Relaxed surfaces of UTaN3 (Pnma)

Miller indices refer to the conventional cell with roughly a = 5.7 Å, b = 7.9 Å, c = 5.6 Å. A slab's termination, or an adsorbate's site, needn't be the most stable one. Unless it was free, the lattice is the bulk crystal's, which may come from another functional.

A (100) slab (24 N, 8 Ta and 8 U atoms, net moment 16 μB), relaxed in r2SCAN:
40
Lattice="5.5458 0 0 0 7.9038 0 0 0 26.0896" pbc="T T F"
N 1.891 4.099 7.908
N 1.891 7.757 7.908
N 4.96 5.928 8.428
U 2.707 1.976 8.525
N 0.313 1.976 8.81
Ta 0.189 4.047 8.846
Ta 0.189 7.809 8.846
U 2.851 5.928 8.921
N 3.773 0.409 9.82
N 3.773 3.542 9.82
N 0.96 4.351 10.578
N 0.96 7.505 10.578
U 5.46 1.976 11.314
N 3.311 5.928 11.39
Ta 2.821 3.954 11.564
Ta 2.821 7.902 11.564
N 2.134 1.976 11.749
U 5.524 5.928 11.998
N 4.453 0.393 12.696
N 4.453 3.559 12.696
N 1.68 4.345 13.394
N 1.68 7.511 13.394
U 2.751 1.976 14.092
N 4.907 5.928 14.34
Ta 0.048 0.002 14.526
Ta 0.048 3.95 14.526
N 0.538 1.976 14.7
U 2.687 5.928 14.775
N 3.733 0.399 15.512
N 3.733 3.553 15.512
N 1 4.361 16.269
N 1 7.494 16.269
Ta 2.962 0.095 17.243
U 0.078 1.976 17.169
Ta 2.962 3.857 17.243
N 3.086 5.928 17.28
U 5.48 5.928 17.564
N 2.187 1.976 17.661
N 4.664 0.147 18.181
N 4.664 3.805 18.181

A (001) slab (24 N, 8 Ta and 8 U atoms, net moment 16 μB), relaxed in r2SCAN:
40
Lattice="5.6985 0 0 0 7.9038 0 0 0 25.7899" pbc="T T F"
N 4.856 0.078 7.901
N 4.856 3.873 7.901
N 2.56 5.928 8.16
U 0.308 5.928 8.461
U 0.209 1.976 8.711
Ta 3.129 4.008 8.741
Ta 3.129 7.847 8.741
N 2.64 1.976 8.846
N 1.039 4.283 9.792
N 1.039 7.573 9.792
N 3.758 4.244 10.543
N 3.758 7.612 10.543
N 5.399 1.976 10.881
Ta 5.697 0.013 11.497
U 3.046 1.976 11.49
Ta 5.697 3.939 11.497
U 2.482 5.928 11.489
N 0.097 5.928 12.069
N 1.652 0.458 12.59
N 1.652 3.494 12.59
N 4.501 0.458 13.2
N 4.501 3.494 13.2
N 2.946 5.928 13.721
Ta 2.848 0.013 14.293
U 0.196 1.976 14.3
Ta 2.848 3.939 14.293
U 5.331 5.928 14.301
N 2.55 1.976 14.909
N 0.909 4.244 15.247
N 0.909 7.612 15.247
N 3.889 4.283 15.998
N 3.889 7.573 15.998
N 5.489 1.976 16.944
Ta 0.28 4.008 17.049
Ta 0.28 7.847 17.049
U 3.058 1.976 17.079
U 3.157 5.928 17.329
N 5.409 5.928 17.63
N 2.007 0.078 17.889
N 2.007 3.873 17.889

A (121) slab (48 N, 16 Ta and 16 U atoms, net moment 31.8 μB), relaxed in r2SCAN:
80
Lattice="7.9517 0 0 -0.2159 11.2095 0 0 0 26.2485" pbc="T T F"
N 7.269 9.453 7.857
N 3.815 1.935 8.058
N 7.787 3.582 8.077
N 4.102 7.493 8.126
N 2.032 5.367 8.291
U 1.955 2.94 8.797
U 5.865 2.907 8.826
Ta 7.696 10.949 8.926
Ta 3.989 0.244 9.027
N 6.075 0.68 9.025
Ta 0.147 5.355 8.975
Ta 3.859 5.725 9.031
U 6.006 8.196 8.986
N 1.871 10.734 8.957
U 2.218 8.385 9.11
N 5.959 5.486 9.191
N 0.251 7.352 9.728
N 4.357 9.492 9.975
N 0.633 1.623 10.095
N 3.598 3.89 10.087
N 3.359 6.691 10.622
N 7.393 10.06 10.604
N 0.535 4.528 10.686
N 3.753 0.973 10.791
N 6.066 2.9 11.143
N 1.958 8.947 11.539
U 1.817 0.03 11.592
U 5.913 0.135 11.606
Ta -0.02 8.226 11.607
Ta 0.173 2.698 11.691
Ta 4.085 2.842 11.743
N 5.954 7.645 11.661
Ta 4.061 8.403 11.689
U 6.211 5.358 11.815
U 2.235 5.374 12.024
N 2.1 2.778 12.428
N 7.621 1.076 12.827
N 0.521 6.668 12.805
N 4.367 4.524 12.879
N 4.513 9.912 12.907
N 7.522 3.989 13.341
N 4.631 1.615 13.422
N 3.562 7.232 13.444
N 7.668 9.377 13.369
N 1.984 11.123 13.82
U 1.849 8.526 14.225
U 5.824 8.542 14.433
Ta -0.001 11.059 14.505
U 6.338 2.556 14.643
Ta 0.023 5.498 14.559
Ta 4.104 5.674 14.642
N 6.082 6.256 14.587
Ta 3.911 11.202 14.558
U 2.483 2.661 14.656
N 2.126 4.953 14.709
N 5.969 11.001 15.105
N 0.547 1.719 15.458
N 4.643 3.841 15.645
N 0.725 7.209 15.626
N 3.548 9.373 15.563
N 3.667 1.068 16.153
N 0.486 10.01 16.162
N 7.678 4.409 16.273
N 3.833 6.549 16.521
U 1.866 5.515 17.138
N 6.077 8.414 17.057
N 6.177 2.011 17.223
Ta 0.31 2.447 17.221
Ta 0.225 8.176 17.217
Ta 4.339 2.952 17.322
N 2.213 3.167 17.292
U 6.029 5.704 17.262
Ta 3.937 8.546 17.274
U 6.17 10.993 17.422
U 2.128 10.961 17.452
N 2.052 8.534 17.958
N -0.019 6.408 18.123
N 0.484 0.756 18.19
N 4.248 10.319 18.171
N 4.767 4.447 18.392

A (010) slab (24 N, 8 Ta and 8 U atoms, net moment 15.3 μB), relaxed in r2SCAN with the first 14 atoms held:
40
Lattice="5.5458 0 0 0 5.6985 0 0 0 29.658" pbc="T T F"
Ta 0 0 12.068
Ta 2.773 2.849 12.068
N 1.026 1.788 12.475
N 1.747 4.638 12.475
U 2.762 0.29 14.044
N 3.354 2.639 14.044
U 0.011 3.139 14.044
N 4.964 5.488 14.044
N 1.026 1.788 15.614
N 1.747 4.638 15.614
Ta 0 0 16.02
Ta 2.773 2.849 16.02
N 3.799 1.061 16.427
N 4.52 3.91 16.427
N 1.01 1.745 7.884
N 1.763 4.594 7.884
Ta 2.574 2.77 8.236
Ta 0.199 5.619 8.236
N 3.933 1.249 8.685
N 4.385 4.098 8.685
U 5.407 2.592 9.977
U 2.912 5.441 9.977
N 0.63 0.143 10.097
N 2.143 2.992 10.097
N 3.816 1.07 11.631
N 4.502 3.919 11.631
U 5.522 2.545 17.941
U 2.797 5.394 17.941
N 0.535 0.168 18.036
N 2.238 3.017 18.036
N 3.751 0.966 19.691
N 4.568 3.816 19.691
Ta 0.041 0.07 20.003
Ta 2.732 2.919 20.003
N 1.068 1.73 20.489
N 1.705 4.579 20.489
U 2.9 0.442 21.743
U 5.419 3.291 21.743
N 3.404 2.555 22.01
N 4.915 5.405 22.01
